Relaxed surfaces of Sn3La2Pb5 (P4/mmm)

Miller indices refer to the conventional cell with roughly a = 4.8 Å, c = 25.8 Å. A slab's termination, or an adsorbate's site, needn't be the most stable one. Unless it was free, the lattice is the bulk crystal's, which may come from another functional.

A (001) slab with O added as an adsorbate (La8OPb20Sn12), relaxed in r2SCAN with the first 32 atoms held:
41
Lattice="4.8127 4.8127 0 -4.8127 4.8127 0 0 0 38.5554" pbc="T T F"
Pb 0 0 6.706
Pb -2.406 2.406 6.723
Pb 2.406 2.406 6.723
Pb 0 4.813 6.706
Pb 0 2.406 9.212
Pb -2.406 4.813 9.212
Pb 2.406 4.813 9.212
Pb 0 7.219 9.212
Sn -2.406 2.406 11.726
Sn 2.406 2.406 11.726
La 0 0 12.08
La 0 4.813 12.08
Pb 0 2.406 14.483
Pb -2.406 4.813 14.483
Pb 2.406 4.813 14.483
Pb 0 7.219 14.483
La 0 0 17.006
Sn -2.406 2.406 16.977
Sn 2.406 2.406 16.977
La 0 4.813 17.006
Sn 0 2.406 19.38
Sn -2.406 4.813 19.38
Sn 2.406 4.813 19.38
Sn 0 7.219 19.38
La 0 0 21.753
Sn -2.406 2.406 21.782
Sn 2.406 2.406 21.782
La 0 4.813 21.753
Pb 0 2.406 24.277
Pb -2.406 4.813 24.277
Pb 2.406 4.813 24.277
Pb 0 7.219 24.277
La 0.002 4.79 26.676
La -4.746 4.869 26.788
Sn -2.292 7.275 27.348
Sn 2.385 7.17 27.507
O -4.505 4.923 29.013
Pb -2.233 4.881 29.52
Pb 1.796 4.593 29.598
Pb -0.128 7.466 29.668
Pb -0.606 1.953 30.003

A (001) slab with O added as an adsorbate (La8OPb20Sn12), relaxed in r2SCAN with the first 32 atoms held:
41
Lattice="4.8127 4.8127 0 -4.8127 4.8127 0 0 0 38.5554" pbc="T T F"
Pb 0 0 6.706
Pb -2.406 2.406 6.723
Pb 2.406 2.406 6.723
Pb 0 4.813 6.706
Pb 0 2.406 9.212
Pb -2.406 4.813 9.212
Pb 2.406 4.813 9.212
Pb 0 7.219 9.212
Sn -2.406 2.406 11.726
Sn 2.406 2.406 11.726
La 0 0 12.08
La 0 4.813 12.08
Pb 0 2.406 14.483
Pb -2.406 4.813 14.483
Pb 2.406 4.813 14.483
Pb 0 7.219 14.483
La 0 0 17.006
Sn -2.406 2.406 16.977
Sn 2.406 2.406 16.977
La 0 4.813 17.006
Sn 0 2.406 19.38
Sn -2.406 4.813 19.38
Sn 2.406 4.813 19.38
Sn 0 7.219 19.38
La 0 0 21.753
Sn -2.406 2.406 21.782
Sn 2.406 2.406 21.782
La 0 4.813 21.753
Pb 0 2.406 24.277
Pb -2.406 4.813 24.277
Pb 2.406 4.813 24.277
Pb 0 7.219 24.277
La 0 4.813 26.689
La 0 0 26.773
Sn -2.406 2.406 27.43
Sn 2.406 2.406 27.43
O 0 0 28.992
Pb 0 2.428 29.588
Pb -2.385 4.813 29.588
Pb 2.385 4.813 29.588
Pb 0 7.198 29.588
